Relaxed structures from a DFT study of an O vacancy near the interface of Al2O3 on 4H-SiC(0001)

They can include metastable forms and reference structures, such as a clean host or a free molecule. Learned potentials proposed many of the starting structures, and made any amorphous part.

A periodic cell (Al50C75H4O80Si75), relaxed in HSE06:
284
Lattice="11.0974 0 0 -0.4268 11.0892 0 0.2194 0.2714 24.2736" pbc="T T T"
C 0.003 0.141 0.038
C 8.122 0.841 0.134
C 10.286 3.114 0.208
C 7.271 3.783 0.225
C 4.282 4.474 0.204
C 0.371 8.22 0.161
C 5.558 9.668 0.223
C 5.145 1.548 0.333
C 2.215 2.369 0.331
C 3.405 7.529 0.276
C 2.55 10.494 0.252
C 1.258 5.255 0.355
C 9.41 6.002 0.423
C 6.457 6.706 0.362
C 8.483 8.914 0.384
Si 6.451 0.304 0.839
Si 0.434 1.84 0.77
Si 8.567 2.559 0.789
Si 4.715 6.21 0.804
Si 0.794 9.963 0.765
Si 8.975 10.717 0.756
Si 5.577 3.303 0.876
Si 7.689 5.466 0.95
Si 1.667 7.031 0.857
Si 3.877 9.233 0.903
Si 3.456 1.097 0.981
Si 2.621 4.079 0.97
Si 10.673 4.763 1.048
Si 9.839 7.731 0.971
Si 6.78 8.45 1.012
C 6.435 0.323 2.746
C 0.461 1.813 2.703
C 8.567 2.545 2.72
C 4.694 6.246 2.739
C 0.858 9.953 2.696
C 8.987 10.677 2.694
C 3.442 1.073 2.822
C 5.573 3.29 2.772
C 2.585 4.045 2.827
C 7.703 5.486 2.823
C 1.708 6.99 2.759
C 9.838 7.725 2.83
C 3.847 9.224 2.779
C 10.683 4.759 2.876
C 6.82 8.46 2.854
Si 9.844 1.314 3.349
Si 1.714 0.574 3.376
Si 6.863 2.052 3.375
Si 3.876 2.809 3.428
Si 0.88 3.518 3.422
Si 8.969 4.248 3.44
Si 5.981 5.017 3.409
Si 3.005 5.774 3.413
Si 0.022 6.498 3.448
Si 8.121 7.22 3.436
Si 5.112 7.962 3.42
Si 2.133 8.723 3.377
Si 10.261 9.465 3.382
Si 7.286 10.196 3.395
Si 4.308 10.929 3.416
C 1.73 0.57 5.274
C 9.847 1.316 5.262
C 6.857 2.051 5.279
C 3.874 2.796 5.311
C 0.885 3.52 5.307
C 8.983 4.26 5.321
C 5.991 5.017 5.302
C 3.01 5.759 5.305
C 0.028 6.489 5.323
C 8.132 7.226 5.316
C 5.129 7.965 5.308
C 2.151 8.71 5.28
C 10.27 9.458 5.279
C 7.289 10.19 5.287
C 4.3 10.923 5.3
Si 6.434 0.326 5.914
Si 3.439 1.066 5.91
Si 0.455 1.797 5.91
Si 8.559 2.535 5.916
Si 5.586 3.288 5.92
Si 2.59 4.027 5.926
Si 10.699 4.756 5.93
Si 7.704 5.5 5.929
Si 4.715 6.244 5.937
Si 1.734 6.985 5.931
Si 9.843 7.73 5.919
Si 6.848 8.463 5.92
Si 3.859 9.201 5.926
Si 0.878 9.938 5.909
Si 8.992 10.685 5.906
C 6.428 0.316 7.797
C 3.445 1.065 7.795
C 0.466 1.795 7.796
C 8.558 2.534 7.805
C 5.595 3.288 7.806
C 2.598 4.023 7.814
C 10.706 4.755 7.812
C 7.718 5.505 7.807
C 4.728 6.242 7.82
C 1.744 6.972 7.817
C 9.851 7.728 7.795
C 6.852 8.459 7.806
C 3.867 9.198 7.817
C 0.892 9.927 7.796
C 8.993 10.68 7.79
Si 8.127 0.806 8.429
Si 5.159 1.559 8.417
Si 2.175 2.297 8.433
Si 10.271 3.02 8.417
Si 4.311 4.513 8.439
Si 9.427 6.005 8.431
Si 0.461 8.2 8.436
Si 8.562 8.953 8.425
Si 2.592 10.436 8.44
Si 10.709 11.153 8.415
Si 7.299 3.793 8.452
Si 1.316 5.246 8.452
Si 6.442 6.73 8.451
Si 3.447 7.473 8.452
Si 5.578 9.685 8.457
C 8.111 0.795 10.325
C 5.165 1.568 10.288
C 2.187 2.3 10.345
C 10.264 3.001 10.292
C 4.32 4.505 10.333
C 9.448 6.016 10.301
C 6.454 6.725 10.331
C 3.446 7.467 10.348
C 0.477 8.182 10.326
C 8.564 8.954 10.3
C 2.6 10.446 10.341
C 10.719 11.136 10.295
C 7.317 3.811 10.37
C 1.319 5.225 10.363
C 5.575 9.677 10.367
Si 3.476 1.084 10.944
Si 0.463 1.779 10.882
Si 8.556 2.514 10.883
Si 5.615 3.281 10.916
Si 2.618 4.021 10.943
Si 10.675 4.736 10.926
Si 4.754 6.24 10.937
Si 9.853 7.737 10.931
Si 3.866 9.191 10.95
Si 0.899 9.903 10.927
Si 8.995 10.668 10.888
Si 6.397 0.318 10.971
Si 7.775 5.564 11.022
Si 1.745 6.942 10.962
Si 6.868 8.441 10.99
H 0.481 1.73 12.357
H 4.726 6.213 12.428
O 8.464 2.422 12.546
O 10.552 4.638 12.506
O 9.096 10.73 12.524
O 6.189 0.398 12.612
O 3.623 1.174 12.62
O 5.616 3.185 12.588
O 2.788 4.027 12.623
O 7.971 5.747 12.643
O 1.852 6.904 12.625
O 9.759 7.901 12.58
O 6.918 8.315 12.588
O 3.746 9.292 12.608
O 0.896 9.711 12.566
Al 4.032 2.894 13.54
Al 8.118 7.424 13.526
Al 4.251 10.884 13.504
Al 2.085 8.516 13.624
Al 10.185 9.429 13.637
Al 6.914 2.292 13.705
Al 9.385 4.033 13.659
Al 9.58 1.011 13.753
Al 2.579 5.402 13.944
O 10.348 2.575 14.155
O 10.476 11.083 14.425
O 7.746 3.729 14.54
O 7.972 0.989 14.593
O 5.119 1.878 14.608
O 8.742 8.862 14.588
O 2.747 10.147 14.609
O 3.945 4.352 14.729
O 2.944 7.064 14.725
O 0.538 8.8 14.705
O 2.018 1.622 14.906
Al 1.086 11.006 14.893
O 1.282 4.51 14.955
O 9.782 5.184 15.03
Al 0.721 2.759 15.084
O 7.639 6.796 15.226
O 5.172 10.456 15.176
Al 7.959 5.096 15.658
Al 6.729 11.147 15.802
Al 0.153 5.449 15.968
Al 3.831 9.612 16.092
Al 4.77 1.34 16.246
Al 8.194 8.331 16.189
Al 4.442 4.34 16.418
O 0.998 6.864 16.548
Al 2.877 7.127 16.489
Al 0.443 8.585 16.471
O 10.984 2.357 16.671
O 6.226 4.345 16.725
O 0.559 10.622 16.672
O 2.296 8.854 16.825
O 6.439 1.369 16.888
O 4.539 8.037 16.935
O 7.471 9.966 16.872
O 9.807 8.395 17.039
O 3.44 11.123 17.024
O 4.032 2.722 17.128
O 8.859 4.961 17.252
O 3.262 5.484 17.265
Al 0.163 0.89 17.612
O 0.365 4.686 17.635
Al 6.868 2.945 17.69
O 7.361 7.424 17.744
Al 10.069 3.531 17.768
Al 1.915 10.393 17.894
O 8.528 2.702 18.195
Al 5.709 7.829 18.289
O 9.801 0.295 18.418
Al 1.916 5.074 18.436
Al 8.474 6.211 18.375
O 1.797 1 18.499
Al 3.284 2.012 18.574
Al 7.525 10.393 18.677
Al 10.005 8.57 18.795
O 0.618 8.967 18.752
O 5.84 9.519 18.958
O 2.377 3.449 19.245
O 10.667 2.61 19.29
O 6.08 3.393 19.293
O 9.846 6.874 19.255
O 2.862 9.864 19.253
O 4.634 1.109 19.455
Al 9.166 1.569 19.51
O 7.456 0.834 19.627
O 5.431 6.486 19.579
O 1.805 6.382 19.674
O 8.63 9.33 19.659
Al 4.462 10.402 19.653
O 8.012 5.342 19.82
Al 1.982 8.315 19.806
Al 6.331 5.007 19.996
Al 1.025 2.736 20.225
Al 5.96 1.996 20.422
O 3.601 8.119 20.607
Al 9.43 6.167 20.875
O 0.679 4.158 21.209
Al 4.613 6.903 21.226
O 9.744 1.228 21.422
O 1.469 1.362 21.353
Al 1.597 5.742 21.426
O 1.519 8.959 21.443
O 8.368 7.409 21.468
Al 8.621 9.259 21.474
O 4.572 10.364 21.451
O 4.502 2.504 21.576
O 3.469 5.501 21.638
O -0.05 6.802 21.637
O 7.234 2.379 21.769
O 6.077 4.853 21.773
O 10.283 9.797 21.862
O 7.321 10.479 21.882
O 9.192 4.712 22.028
O 5.901 7.976 21.982
Al 3.143 9.31 22.005
Al 11.175 0.418 22.23
Al 3.104 1.481 22.17
Al 8.25 1.032 22.401
Al 7.544 4.019 22.521
Al 4.264 4.145 22.546
Al 0.213 8.403 22.456
Al 5.848 9.712 22.516
Al 10.808 4.255 22.731
Al 7.3 7.369 22.865
O 2.738 10.946 23.023
O 3.565 8.019 23.124
O 2.758 2.866 23.189
O 1.181 5.31 23.222
O 8.449 8.737 23.305
H 5.37 1.812 23.512
H 9.681 6.286 23.606

A periodic cell (Al50C75H4O80Si75, charge -1, net moment 1 μB), relaxed in HSE06:
284
Lattice="11.0974 0 0 -0.4268 11.0892 0 0.2194 0.2714 24.2736" pbc="T T T"
C 0.038 0.117 0.03
C 8.159 0.803 0.137
C 10.327 3.118 0.203
C 7.306 3.751 0.241
C 4.283 4.462 0.175
C 6.488 6.679 0.194
C 0.453 8.221 0.171
C 5.592 9.628 0.245
C 5.174 1.524 0.32
C 2.224 2.351 0.349
C 3.461 7.558 0.307
C 8.664 8.911 0.31
C 1.299 5.272 0.382
C 9.463 5.993 0.432
C 2.623 10.423 0.518
Si 6.484 0.271 0.824
Si 0.449 1.814 0.762
Si 8.609 2.531 0.787
Si 5.598 3.279 0.849
Si 4.751 6.209 0.762
Si 6.893 8.412 0.835
Si 0.842 9.962 0.773
Si 9.045 10.71 0.782
Si 7.729 5.464 0.893
Si 1.723 7.043 0.865
Si 3.488 1.07 0.968
Si 2.636 4.067 0.993
Si 9.92 7.713 0.994
Si 3.949 9.215 1.004
Si 10.713 4.754 1.057
C 6.469 0.312 2.742
C 0.492 1.805 2.713
C 8.606 2.534 2.723
C 4.743 6.24 2.711
C 6.907 8.44 2.747
C 0.893 9.945 2.731
C 9.031 10.681 2.719
C 3.478 1.08 2.833
C 5.602 3.283 2.757
C 2.621 4.042 2.843
C 7.733 5.486 2.787
C 1.762 6.993 2.772
C 9.898 7.714 2.848
C 10.723 4.755 2.886
C 3.914 9.21 2.859
Si 1.751 0.57 3.384
Si 9.88 1.31 3.364
Si 6.897 2.042 3.363
Si 3.912 2.804 3.434
Si 0.911 3.508 3.43
Si 8.999 4.246 3.424
Si 6.021 5.009 3.386
Si 3.052 5.776 3.41
Si 8.171 7.213 3.41
Si 5.197 7.952 3.396
Si 2.18 8.722 3.402
Si 10.3 9.461 3.399
Si 7.328 10.177 3.364
Si 4.347 10.932 3.432
Si 0.074 6.491 3.458
C 1.761 0.568 5.289
C 9.876 1.314 5.279
C 6.887 2.046 5.275
C 3.905 2.795 5.32
C 0.915 3.516 5.318
C 9.011 4.258 5.314
C 6.025 5.011 5.29
C 3.048 5.759 5.308
C 0.067 6.484 5.336
C 8.167 7.221 5.304
C 5.185 7.955 5.297
C 2.184 8.706 5.303
C 10.301 9.452 5.297
C 7.318 10.177 5.274
C 4.332 10.927 5.316
Si 6.468 0.32 5.911
Si 3.469 1.065 5.92
Si 0.484 1.793 5.922
Si 8.587 2.534 5.917
Si 5.618 3.284 5.918
Si 2.621 4.027 5.93
Si 10.726 4.752 5.933
Si 7.734 5.498 5.923
Si 4.755 6.24 5.931
Si 1.769 6.982 5.943
Si 9.875 7.724 5.923
Si 6.888 8.456 5.92
Si 3.901 9.194 5.921
Si 0.909 9.935 5.923
Si 9.019 10.679 5.909
C 6.455 0.315 7.799
C 3.468 1.063 7.806
C 0.487 1.792 7.811
C 8.579 2.534 7.811
C 5.618 3.287 7.808
C 2.62 4.022 7.821
C 10.724 4.752 7.821
C 7.742 5.503 7.808
C 4.753 6.239 7.821
C 1.767 6.969 7.831
C 9.872 7.724 7.803
C 6.88 8.456 7.809
C 3.896 9.194 7.819
C 0.914 9.924 7.811
C 9.015 10.677 7.799
Si 8.149 0.805 8.435
Si 5.182 1.557 8.42
Si 2.196 2.294 8.441
Si 10.29 3.018 8.428
Si 4.333 4.512 8.441
Si 9.447 6.004 8.442
Si 0.48 8.198 8.45
Si 8.586 8.95 8.437
Si 2.615 10.431 8.448
Si 10.73 11.15 8.431
Si 7.32 3.793 8.457
Si 1.334 5.242 8.46
Si 6.465 6.728 8.453
Si 3.472 7.47 8.458
Si 5.603 9.683 8.459
C 8.125 0.795 10.332
C 5.179 1.568 10.293
C 10.275 3 10.306
C 4.332 4.505 10.338
C 9.459 6.018 10.317
C 6.467 6.724 10.334
C 0.484 8.182 10.344
C 8.577 8.953 10.315
C 10.733 11.133 10.317
C 2.201 2.298 10.352
C 7.327 3.812 10.379
C 1.327 5.222 10.371
C 3.46 7.466 10.356
C 5.592 9.679 10.37
C 2.613 10.441 10.351
Si 0.477 1.779 10.896
Si 8.564 2.513 10.896
Si 5.624 3.279 10.926
Si 2.629 4.02 10.947
Si 10.682 4.735 10.944
Si 4.767 6.239 10.942
Si 9.004 10.668 10.907
Si 6.41 0.32 10.979
Si 3.49 1.08 10.951
Si 7.784 5.565 11.034
Si 1.754 6.941 10.966
Si 9.859 7.74 10.963
Si 6.878 8.44 10.995
Si 3.883 9.192 10.962
Si 0.914 9.899 10.955
H 0.497 1.74 12.372
H 4.743 6.21 12.432
O 10.54 4.64 12.524
O 9.077 10.732 12.543
O 6.195 0.41 12.618
O 3.626 1.169 12.625
O 8.453 2.419 12.558
O 5.607 3.183 12.6
O 2.785 4.026 12.627
O 1.832 6.898 12.625
O 9.743 7.909 12.616
O 6.907 8.31 12.592
O 3.772 9.298 12.612
O 0.911 9.705 12.596
O 7.967 5.746 12.658
Al 4.258 10.873 13.511
Al 4.018 2.891 13.553
Al 8.081 7.423 13.566
Al 6.898 2.293 13.719
Al 9.36 4.049 13.682
Al 2.035 8.497 13.662
Al 10.133 9.419 13.706
Al 9.555 1.019 13.772
Al 2.552 5.396 13.952
O 10.326 2.583 14.168
O 10.447 11.085 14.444
O 7.719 3.736 14.549
O 7.949 0.999 14.617
O 5.083 1.878 14.631
O 8.673 8.87 14.631
O 2.731 10.123 14.619
O 3.917 4.348 14.742
O 2.889 7.061 14.716
O 0.497 8.796 14.763
O 1.994 1.615 14.902
Al 1.071 10.985 14.886
O 1.251 4.519 14.953
Al 0.703 2.765 15.097
O 9.739 5.19 15.056
O 5.161 10.454 15.158
O 7.588 6.796 15.251
Al 7.895 5.098 15.697
Al 6.691 11.166 15.827
Al 0.119 5.47 15.963
Al 3.834 9.594 16.085
Al 4.708 1.339 16.272
Al 8.098 8.354 16.252
Al 4.416 4.344 16.435
Al 2.871 7.144 16.479
O 0.984 6.869 16.569
Al 0.405 8.597 16.581
O 0.588 10.628 16.648
O 10.984 2.39 16.687
O 6.199 4.31 16.716
O 4.548 8.013 16.786
O 6.367 1.351 16.901
O 2.314 8.851 16.89
O 7.417 10.018 16.934
O 9.72 8.427 17.089
O 3.461 11.077 17.066
O 4.009 2.731 17.17
O 3.232 5.501 17.247
O 8.777 5.015 17.297
Al 0.229 0.907 17.561
O 0.279 4.714 17.615
Al 6.854 2.906 17.667
Al 9.97 3.559 17.763
O 7.228 7.492 17.787
Al 1.912 10.423 17.915
O 8.51 2.558 18.041
Al 5.441 7.797 18.345
O 1.821 1.054 18.422
Al 1.834 5.144 18.377
Al 8.477 6.368 18.377
O 10.04 0.239 18.512
Al 3.23 2.09 18.632
O 0.589 8.956 18.63
Al 7.257 10.311 18.75
Al 9.928 8.815 18.855
O 5.648 9.555 18.956
O 2.289 3.544 19.192
O 6.172 3.348 19.33
O 10.474 2.786 19.351
O 9.752 7.103 19.355
O 4.566 1.114 19.547
Al 9.197 1.464 19.499
O 5.516 6.231 19.452
O 3.78 7.879 19.547
O 2.615 9.997 19.469
O 7.433 0.802 19.646
O 1.657 6.403 19.617
Al 1.988 8.258 19.639
O 8.449 9.388 19.706
Al 4.277 10.369 19.744
O 8.161 5.343 19.785
Al 6.519 4.939 19.999
Al 0.862 3.035 20.17
Al 5.94 1.976 20.444
Al 4.436 6.833 20.767
Al 9.352 6.223 20.916
O 1.249 1.706 21.213
O 0.635 4.411 21.186
O 9.678 1.026 21.394
Al 1.472 6.047 21.431
O 10.535 9.745 21.397
O 4.382 2.643 21.527
O 1.774 8.262 21.481
Al 8.614 9.224 21.519
O 4.368 10.179 21.522
O 3.412 5.593 21.576
O 8.207 7.398 21.623
O 7.177 2.289 21.82
O 6.442 5.054 21.813
O 10.857 6.805 21.753
O 5.611 7.76 21.763
Al 2.879 1.592 21.956
O 7.188 10.252 22.015
Al 0.255 0.342 22.07
O 9.197 4.68 22.057
Al 2.818 9.518 22.256
O 1.958 11.025 22.304
Al 8.21 0.859 22.402
Al 6.833 6.753 22.511
Al 0.024 8.42 22.508
Al 7.652 3.898 22.566
Al 3.95 4.155 22.586
Al 5.615 9.434 22.569
Al 10.836 4.354 22.74
O 2.678 2.862 23.189
O 1.245 5.374 23.238
O 3.723 8.368 23.235
O 9.284 8.996 23.212
H 5.364 1.79 23.499
H 9.714 6.326 23.618

A periodic cell (Al50C75H4O80Si75, charge -2), relaxed in HSE06:
284
Lattice="11.0974 0 0 -0.4268 11.0892 0 0.2194 0.2714 24.2736" pbc="T T T"
C 0.061 0.084 0.034
C 8.176 0.779 0.133
C 10.336 3.093 0.192
C 7.312 3.725 0.24
C 4.292 4.43 0.178
C 6.498 6.651 0.205
C 0.462 8.194 0.183
C 5.187 1.486 0.308
C 2.24 2.303 0.343
C 3.478 7.508 0.299
C 8.674 8.891 0.315
C 5.604 9.596 0.255
C 2.654 10.334 0.273
C 1.308 5.234 0.383
C 9.471 5.967 0.435
Si 0.46 1.78 0.748
Si 6.496 0.239 0.815
Si 8.62 2.505 0.777
Si 5.602 3.238 0.839
Si 4.759 6.178 0.767
Si 6.902 8.388 0.835
Si 0.9 9.937 0.77
Si 9.069 10.687 0.776
Si 3.487 0.951 0.885
Si 7.737 5.436 0.892
Si 1.737 7.01 0.861
Si 2.646 4.02 0.988
Si 9.934 7.691 0.989
Si 3.928 9.196 0.98
Si 10.721 4.725 1.051
C 6.478 0.282 2.738
C 0.499 1.778 2.709
C 8.614 2.507 2.72
C 4.753 6.206 2.716
C 0.902 9.915 2.729
C 9.04 10.655 2.72
C 3.482 1.028 2.782
C 5.608 3.249 2.751
C 2.627 4.007 2.84
C 7.74 5.457 2.789
C 1.769 6.959 2.774
C 9.904 7.686 2.849
C 6.915 8.411 2.75
C 3.919 9.172 2.846
C 10.729 4.726 2.885
Si 1.762 0.538 3.366
Si 9.889 1.282 3.357
Si 6.904 2.011 3.353
Si 3.914 2.752 3.403
Si 0.918 3.477 3.422
Si 9.007 4.218 3.419
Si 6.026 4.975 3.382
Si 3.06 5.742 3.404
Si 8.178 7.186 3.407
Si 5.199 7.925 3.386
Si 2.188 8.693 3.393
Si 10.313 9.435 3.39
Si 7.337 10.149 3.359
Si 4.348 10.897 3.41
Si 0.08 6.463 3.453
C 1.767 0.543 5.282
C 9.882 1.289 5.278
C 6.894 2.019 5.271
C 3.909 2.761 5.303
C 0.92 3.49 5.316
C 9.016 4.232 5.314
C 6.03 4.982 5.289
C 3.054 5.73 5.306
C 0.071 6.457 5.335
C 8.172 7.194 5.305
C 5.19 7.929 5.295
C 2.19 8.679 5.301
C 10.306 9.427 5.295
C 7.323 10.15 5.274
C 4.336 10.899 5.305
Si 6.471 0.293 5.902
Si 3.474 1.036 5.909
Si 0.49 1.767 5.916
Si 8.592 2.508 5.912
Si 5.62 3.255 5.907
Si 2.628 3.996 5.918
Si 10.732 4.726 5.929
Si 7.739 5.471 5.918
Si 4.761 6.214 5.925
Si 1.775 6.955 5.937
Si 9.88 7.7 5.918
Si 6.893 8.43 5.914
Si 3.905 9.168 5.912
Si 0.915 9.91 5.915
Si 9.024 10.653 5.903
C 6.457 0.292 7.795
C 3.471 1.04 7.801
C 0.49 1.77 7.81
C 8.582 2.512 7.81
C 5.621 3.263 7.803
C 2.624 3.997 7.815
C 10.728 4.729 7.821
C 7.745 5.48 7.807
C 4.757 6.216 7.819
C 1.771 6.946 7.828
C 9.876 7.702 7.803
C 6.884 8.433 7.808
C 3.899 9.171 7.816
C 0.918 9.902 7.81
C 9.018 10.655 7.798
Si 8.151 0.783 8.432
Si 5.185 1.534 8.415
Si 2.2 2.272 8.438
Si 10.293 2.996 8.426
Si 4.336 4.489 8.435
Si 9.45 5.983 8.44
Si 6.47 6.706 8.45
Si 0.484 8.175 8.447
Si 8.589 8.929 8.434
Si 2.619 10.41 8.444
Si 10.732 11.128 8.428
Si 7.322 3.771 8.453
Si 1.339 5.22 8.455
Si 3.475 7.448 8.453
Si 5.606 9.66 8.454
C 8.124 0.778 10.33
C 5.181 1.55 10.29
C 10.275 2.983 10.309
C 4.334 4.486 10.334
C 9.462 6.003 10.316
C 6.471 6.704 10.335
C 0.487 8.163 10.344
C 8.579 8.937 10.315
C 2.616 10.425 10.35
C 10.733 11.115 10.316
C 2.203 2.281 10.352
C 7.328 3.795 10.377
C 1.331 5.204 10.368
C 3.462 7.446 10.355
C 5.592 9.658 10.365
Si 0.479 1.761 10.895
Si 8.561 2.496 10.898
Si 5.625 3.263 10.923
Si 2.63 4.004 10.947
Si 10.686 4.721 10.941
Si 4.769 6.22 10.938
Si 9.003 10.655 10.908
Si 6.408 0.298 10.978
Si 3.493 1.065 10.953
Si 7.789 5.548 11.035
Si 1.757 6.923 10.969
Si 9.861 7.726 10.967
Si 6.879 8.422 10.993
Si 3.884 9.173 10.96
Si 0.915 9.881 10.95
H 0.497 1.723 12.371
H 4.745 6.19 12.428
O 10.55 4.644 12.521
O 9.069 10.732 12.543
O 6.182 0.374 12.611
O 3.631 1.162 12.627
O 8.44 2.409 12.559
O 5.605 3.182 12.597
O 2.783 4.025 12.629
O 1.837 6.882 12.632
O 9.742 7.907 12.62
O 6.908 8.293 12.59
O 3.767 9.277 12.609
O 0.905 9.687 12.59
O 7.985 5.731 12.661
Al 4.252 10.849 13.502
Al 4.01 2.903 13.561
Al 8.088 7.43 13.576
Al 6.896 2.326 13.742
Al 9.356 4.091 13.686
Al 2.023 8.508 13.675
Al 10.135 9.431 13.713
Al 9.546 1.041 13.762
Al 2.548 5.425 13.952
O 10.315 2.609 14.161
O 10.455 11.111 14.421
O 7.94 1.017 14.619
O 5.096 1.922 14.642
O 7.721 3.763 14.554
O 8.673 8.883 14.637
O 2.72 10.148 14.6
O 3.912 4.379 14.744
O 2.886 7.095 14.725
O 0.483 8.807 14.773
O 1.994 1.664 14.883
Al 1.074 11.031 14.89
O 1.244 4.558 14.953
Al 0.692 2.805 15.09
O 9.74 5.222 15.061
O 5.158 10.458 15.145
O 7.576 6.815 15.255
Al 7.88 5.121 15.717
Al 6.673 11.189 15.831
Al 0.119 5.505 15.978
Al 3.825 9.634 16.091
Al 4.699 1.397 16.281
Al 8.088 8.382 16.268
Al 4.411 4.39 16.443
Al 2.862 7.193 16.492
O 0.984 6.903 16.585
Al 0.397 8.631 16.605
O 0.575 10.681 16.641
O 10.978 2.441 16.678
O 6.2 4.345 16.716
O 4.528 8.06 16.835
O 6.357 1.382 16.901
O 2.298 8.903 16.865
O 7.398 10.044 16.939
O 3.436 11.132 17.023
O 9.709 8.456 17.105
O 4.012 2.781 17.187
O 8.781 5.065 17.301
O 3.233 5.552 17.251
Al 0.224 0.963 17.566
O 0.281 4.76 17.632
Al 6.84 2.934 17.685
Al 9.958 3.607 17.76
O 7.206 7.518 17.799
Al 1.909 10.479 17.898
O 8.501 2.601 18.021
O 1.819 1.117 18.406
Al 1.836 5.224 18.398
Al 8.462 6.405 18.395
Al 5.427 7.849 18.401
O 10.037 0.288 18.508
O 0.581 8.992 18.632
Al 3.234 2.135 18.657
Al 7.242 10.35 18.764
Al 9.928 8.84 18.883
O 5.64 9.605 18.996
O 2.292 3.61 19.185
O 10.455 2.84 19.337
O 6.152 3.386 19.337
O 9.753 7.118 19.363
O 2.587 10.07 19.441
Al 9.197 1.502 19.507
O 5.458 6.287 19.496
O 7.435 0.85 19.634
O 4.557 1.123 19.556
O 1.691 6.491 19.64
O 3.792 8.024 19.668
Al 1.976 8.371 19.747
O 8.431 9.407 19.697
O 8.125 5.382 19.791
Al 4.236 10.335 19.841
Al 6.478 4.988 20.013
Al 0.844 3.131 20.14
Al 5.92 1.998 20.447
Al 9.362 6.235 20.926
Al 4.41 6.922 20.862
O 0.603 4.503 21.148
O 1.196 1.843 21.211
O 9.682 1.05 21.368
O 10.488 9.738 21.355
O 4.36 2.677 21.502
Al 1.472 6.111 21.458
Al 8.622 9.236 21.521
O 3.407 5.622 21.604
O 8.223 7.409 21.631
O 1.757 8.35 21.575
O 4.333 10.259 21.627
O 7.172 2.303 21.818
O 6.439 5.079 21.827
O 10.855 6.835 21.766
O 5.67 7.817 21.767
Al 2.833 1.613 21.907
Al 0.311 0.343 22
O 7.197 10.278 22.007
O 9.196 4.684 22.052
O 1.794 11.051 22.062
Al 8.229 0.874 22.393
Al 6.852 6.775 22.522
Al 0.058 8.454 22.494
Al 7.647 3.909 22.562
Al 3.936 4.16 22.587
Al 5.627 9.471 22.575
Al 2.807 9.702 22.625
Al 10.842 4.347 22.724
O 2.678 2.847 23.185
O 1.246 5.353 23.237
O 3.72 8.234 23.199
O 9.296 9.009 23.215
H 5.393 1.752 23.487
H 9.727 6.31 23.621
